Relaxed structures from a DFT study of CNC(CH2)NC adsorbed on Ni(111)

They can include metastable forms and reference structures, such as a clean host or a free molecule. Learned potentials proposed many of the starting structures, and made any amorphous part.

A slab (C4H2N2Ni64, net moment 37.8 μB), relaxed in rev-vdW-DF2 with the first 32 atoms held:
72
Lattice="9.8909 0 0 -4.9455 8.5658 0 0 0 25" pbc="T T F"
Ni 0 0 6
Ni 2.473 0 6
Ni 4.946 0 6
Ni 7.418 0 6
Ni -1.236 2.141 6
Ni 1.236 2.141 6
Ni 3.709 2.141 6
Ni 6.182 2.141 6
Ni -2.473 4.283 6
Ni 0 4.283 6
Ni 2.473 4.283 6
Ni 4.946 4.283 6
Ni -3.709 6.424 6
Ni -1.236 6.424 6
Ni 1.236 6.424 6
Ni 3.709 6.424 6
Ni 0 1.428 8.019
Ni 2.473 1.428 8.019
Ni 4.946 1.428 8.019
Ni 7.418 1.428 8.019
Ni -1.236 3.569 8.019
Ni 1.236 3.569 8.019
Ni 3.709 3.569 8.019
Ni 6.182 3.569 8.019
Ni -2.473 5.71 8.019
Ni 0 5.71 8.019
Ni 2.473 5.71 8.019
Ni 4.946 5.71 8.019
Ni -3.709 7.852 8.019
Ni -1.236 7.852 8.019
Ni 1.236 7.852 8.019
Ni 3.709 7.852 8.019
Ni 3.703 0.704 10.048
Ni 6.187 0.716 10.026
Ni 8.656 0.707 10.042
Ni -0.005 2.845 10.016
Ni 4.955 2.848 10.027
Ni 7.407 2.841 10.048
Ni 2.47 2.853 10.005
Ni -1.242 4.987 10.016
Ni 1.243 4.996 10.014
Ni 3.729 4.989 10.049
Ni 6.182 4.989 10.044
Ni 0.003 7.131 10.006
Ni 2.484 7.149 10.047
Ni 4.952 7.134 10.029
Ni 1.256 0.699 10.062
Ni -2.47 7.151 10.061
Ni 1.199 2.146 12.003
Ni -1.191 2.15 12.021
Ni 3.608 2.164 11.991
Ni -2.431 4.3 12.023
Ni 0.006 4.279 12.017
Ni 2.448 4.31 12.005
Ni -3.708 6.422 12.038
Ni -1.241 6.378 12.003
Ni 1.258 6.379 12.007
Ni 3.726 6.422 12.034
Ni -0.02 8.458 11.994
Ni -4.937 8.551 12.035
Ni 6.238 2.159 12.187
Ni 4.965 4.308 12.154
Ni 2.52 8.552 12.154
Ni -2.501 8.539 12.265
C 6.189 0.638 13.296
C 4.891 2.874 13.294
N 4.008 2.262 14.044
N 5.221 0.178 14.051
C 4.026 0.877 14.179
C 2.798 0.162 14.312
H 1.948 0.739 14.686
H -2.062 7.703 14.684

A slab (C4H2N2Ni64, net moment 37.3 μB), relaxed in rev-vdW-DF2 with the first 32 atoms held:
72
Lattice="9.8909 0 0 -4.9455 8.5658 0 0 0 25" pbc="T T F"
Ni 0 0 6
Ni 2.473 0 6
Ni 4.946 0 6
Ni 7.418 0 6
Ni -1.236 2.141 6
Ni 1.236 2.141 6
Ni 3.709 2.141 6
Ni 6.182 2.141 6
Ni -2.473 4.283 6
Ni 0 4.283 6
Ni 2.473 4.283 6
Ni 4.946 4.283 6
Ni -3.709 6.424 6
Ni -1.236 6.424 6
Ni 1.236 6.424 6
Ni 3.709 6.424 6
Ni 0 1.428 8.019
Ni 2.473 1.428 8.019
Ni 4.946 1.428 8.019
Ni 7.418 1.428 8.019
Ni -1.236 3.569 8.019
Ni 1.236 3.569 8.019
Ni 3.709 3.569 8.019
Ni 6.182 3.569 8.019
Ni -2.473 5.71 8.019
Ni 0 5.71 8.019
Ni 2.473 5.71 8.019
Ni 4.946 5.71 8.019
Ni -3.709 7.852 8.019
Ni -1.236 7.852 8.019
Ni 1.236 7.852 8.019
Ni 3.709 7.852 8.019
Ni 1.237 0.714 10.026
Ni 3.716 0.712 10.029
Ni 6.192 0.712 10.032
Ni 8.658 0.714 10.035
Ni 0.001 2.852 10.035
Ni 2.477 2.856 10.026
Ni 4.957 2.851 10.033
Ni 7.42 2.854 10.033
Ni -1.23 4.989 10.032
Ni 1.234 4.991 10.041
Ni 3.712 4.995 10.028
Ni 6.191 4.989 10.033
Ni -2.468 7.133 10.029
Ni 0.009 7.133 10.028
Ni 2.476 7.143 10.041
Ni 4.947 7.134 10.026
Ni 1.267 2.124 12.019
Ni 3.709 2.142 12.024
Ni 2.483 4.279 12.025
Ni 4.95 4.28 12.021
Ni -3.709 6.424 12.024
Ni -1.229 6.449 12.025
Ni 1.247 6.418 12.027
Ni 3.717 6.418 12.025
Ni -4.915 8.548 12.019
Ni -0.018 8.548 12.026
Ni -2.468 8.563 12.027
Ni -1.232 2.139 12.113
Ni 6.154 2.123 12.085
Ni -2.47 4.316 12.085
Ni 0.019 4.288 12.115
Ni 2.477 8.547 12.116
C 7.367 1.342 13.387
C -1.186 3.656 13.387
N 7.34 1.524 14.627
N -1.358 3.588 14.627
C 7.904 2.575 15.341
C 7.834 2.615 16.695
H 7.335 1.816 17.236
H -1.613 3.447 17.236

A slab (C4H2N2Ni64, net moment 37.5 μB), relaxed in rev-vdW-DF2 with the first 32 atoms held:
72
Lattice="9.8909 0 0 -4.9455 8.5658 0 0 0 25" pbc="T T F"
Ni 0 0 6
Ni 2.473 0 6
Ni 4.946 0 6
Ni 7.418 0 6
Ni -1.236 2.141 6
Ni 1.236 2.141 6
Ni 3.709 2.141 6
Ni 6.182 2.141 6
Ni -2.473 4.283 6
Ni 0 4.283 6
Ni 2.473 4.283 6
Ni 4.946 4.283 6
Ni -3.709 6.424 6
Ni -1.236 6.424 6
Ni 1.236 6.424 6
Ni 3.709 6.424 6
Ni 0 1.428 8.019
Ni 2.473 1.428 8.019
Ni 4.946 1.428 8.019
Ni 7.418 1.428 8.019
Ni -1.236 3.569 8.019
Ni 1.236 3.569 8.019
Ni 3.709 3.569 8.019
Ni 6.182 3.569 8.019
Ni -2.473 5.71 8.019
Ni 0 5.71 8.019
Ni 2.473 5.71 8.019
Ni 4.946 5.71 8.019
Ni -3.709 7.852 8.019
Ni -1.236 7.852 8.019
Ni 1.236 7.852 8.019
Ni 3.709 7.852 8.019
Ni 1.232 0.708 10.046
Ni 3.714 0.718 10.03
Ni 6.195 0.709 10.045
Ni 8.659 0.704 10.045
Ni 0.006 2.85 10.031
Ni 2.477 2.856 10.041
Ni 4.95 2.856 10.041
Ni 7.422 2.85 10.03
Ni -1.232 4.994 10.031
Ni 1.254 4.991 10.04
Ni 3.714 4.986 10.014
Ni 6.173 4.989 10.04
Ni -2.469 7.137 10.024
Ni 0.005 7.138 10.023
Ni 2.471 7.141 10.018
Ni 4.956 7.14 10.019
Ni 4.95 0.001 12.027
Ni 1.24 2.141 12.032
Ni 3.715 2.115 12.03
Ni 6.189 2.142 12.03
Ni -1.231 2.165 12.031
Ni -2.467 4.278 12.026
Ni 0.006 4.279 12.027
Ni -3.653 6.424 12.009
Ni -1.23 6.423 12.027
Ni 1.193 6.428 12.009
Ni 3.716 6.426 12.018
Ni -2.467 8.565 12.027
Ni 0.008 0.003 12.131
Ni 7.425 0.002 12.126
Ni 2.479 4.282 12.119
Ni 4.948 4.284 12.125
C 3.708 5.047 13.382
C 3.714 7.802 13.385
N 3.7 5.224 14.62
N 3.706 7.621 14.623
C 3.698 6.421 15.331
C 3.687 6.42 16.688
H 3.679 5.477 17.228
H 3.685 7.362 17.23

A slab (C4H2N2Ni64, net moment 37.6 μB), relaxed in rev-vdW-DF2 with the first 32 atoms held:
72
Lattice="9.8909 0 0 -4.9455 8.5658 0 0 0 25" pbc="T T F"
Ni 0 0 6
Ni 2.473 0 6
Ni 4.946 0 6
Ni 7.418 0 6
Ni -1.236 2.141 6
Ni 1.236 2.141 6
Ni 3.709 2.141 6
Ni 6.182 2.141 6
Ni -2.473 4.283 6
Ni 0 4.283 6
Ni 2.473 4.283 6
Ni 4.946 4.283 6
Ni -3.709 6.424 6
Ni -1.236 6.424 6
Ni 1.236 6.424 6
Ni 3.709 6.424 6
Ni 0 1.428 8.019
Ni 2.473 1.428 8.019
Ni 4.946 1.428 8.019
Ni 7.418 1.428 8.019
Ni -1.236 3.569 8.019
Ni 1.236 3.569 8.019
Ni 3.709 3.569 8.019
Ni 6.182 3.569 8.019
Ni -2.473 5.71 8.019
Ni 0 5.71 8.019
Ni 2.473 5.71 8.019
Ni 4.946 5.71 8.019
Ni -3.709 7.852 8.019
Ni -1.236 7.852 8.019
Ni 1.236 7.852 8.019
Ni 3.709 7.852 8.019
Ni 1.241 0.708 10.029
Ni 3.715 0.709 10.029
Ni 6.187 0.714 10.026
Ni 8.659 0.714 10.027
Ni 0.004 2.862 10.038
Ni 2.479 2.854 10.028
Ni 4.954 2.862 10.039
Ni 7.425 2.864 10.038
Ni -1.23 4.995 10.025
Ni 1.239 4.99 10.037
Ni 3.718 4.992 10.038
Ni 6.186 4.996 10.025
Ni -2.468 7.123 10.044
Ni 0.002 7.13 10.03
Ni 2.477 7.131 10.028
Ni 4.952 7.132 10.03
Ni 0.007 0.001 12.024
Ni 4.953 0.001 12.024
Ni 1.25 2.132 12.026
Ni 3.714 2.132 12.028
Ni 6.189 2.108 12.019
Ni 8.667 2.109 12.019
Ni 2.482 4.269 12.027
Ni 1.268 6.43 12.024
Ni 3.692 6.432 12.023
Ni -2.465 8.565 12.024
Ni 2.479 8.562 12.027
Ni -2.465 4.273 12.112
Ni 0.022 4.267 12.116
Ni 4.941 4.268 12.117
Ni -1.201 6.439 12.083
Ni 6.162 6.441 12.082
C -1.128 5.003 13.386
C 6.09 5.004 13.386
N -1.273 5.118 14.624
N 6.235 5.12 14.624
C -2.465 5.155 15.341
C -2.464 5.232 16.695
H -1.522 5.263 17.235
H 6.485 5.264 17.236

A slab (C4H2N2Ni64, net moment 37.5 μB), relaxed in rev-vdW-DF2 with the first 32 atoms held:
72
Lattice="9.8909 0 0 -4.9455 8.5658 0 0 0 25" pbc="T T F"
Ni 0 0 6
Ni 2.473 0 6
Ni 4.946 0 6
Ni 7.418 0 6
Ni -1.236 2.141 6
Ni 1.236 2.141 6
Ni 3.709 2.141 6
Ni 6.182 2.141 6
Ni -2.473 4.283 6
Ni 0 4.283 6
Ni 2.473 4.283 6
Ni 4.946 4.283 6
Ni -3.709 6.424 6
Ni -1.236 6.424 6
Ni 1.236 6.424 6
Ni 3.709 6.424 6
Ni 0 1.428 8.019
Ni 2.473 1.428 8.019
Ni 4.946 1.428 8.019
Ni 7.418 1.428 8.019
Ni -1.236 3.569 8.019
Ni 1.236 3.569 8.019
Ni 3.709 3.569 8.019
Ni 6.182 3.569 8.019
Ni -2.473 5.71 8.019
Ni 0 5.71 8.019
Ni 2.473 5.71 8.019
Ni 4.946 5.71 8.019
Ni -3.709 7.852 8.019
Ni -1.236 7.852 8.019
Ni 1.236 7.852 8.019
Ni 3.709 7.852 8.019
Ni 1.242 0.72 10.046
Ni 3.712 0.712 10.027
Ni 6.194 0.716 10.023
Ni 8.669 0.708 10.017
Ni 2.47 2.847 10.046
Ni 0.005 2.853 10.028
Ni 4.943 2.859 10.019
Ni 7.423 2.871 10.044
Ni -1.248 4.984 10.044
Ni 1.249 4.987 10.017
Ni 3.706 4.988 10.049
Ni -2.478 7.138 10.019
Ni 0.004 7.126 10.023
Ni 2.487 7.13 10.017
Ni 4.952 7.145 10.049
Ni 6.197 4.988 10.064
Ni 3.759 2.113 12.021
Ni 6.146 2.133 12.005
Ni 8.556 2.108 12.001
Ni 4.956 4.28 12.032
Ni -0.02 4.385 12.002
Ni -3.701 6.417 12.032
Ni 3.724 6.416 12.03
Ni -1.246 6.459 12.005
Ni 1.264 6.457 12.007
Ni -2.423 8.537 12.021
Ni 2.459 8.525 12.006
Ni 0.016 8.556 12.024
Ni 2.524 4.275 12.146
Ni -4.913 8.525 12.146
Ni 1.297 2.106 12.181
Ni 7.393 4.297 12.256
C -0.038 1.382 13.294
C 1.257 3.625 13.294
N -0.925 1.997 14.038
N 0.281 4.086 14.038
C -0.914 3.383 14.164
C -2.146 4.093 14.297
H 6.899 3.511 14.671
H -2.065 5.118 14.671
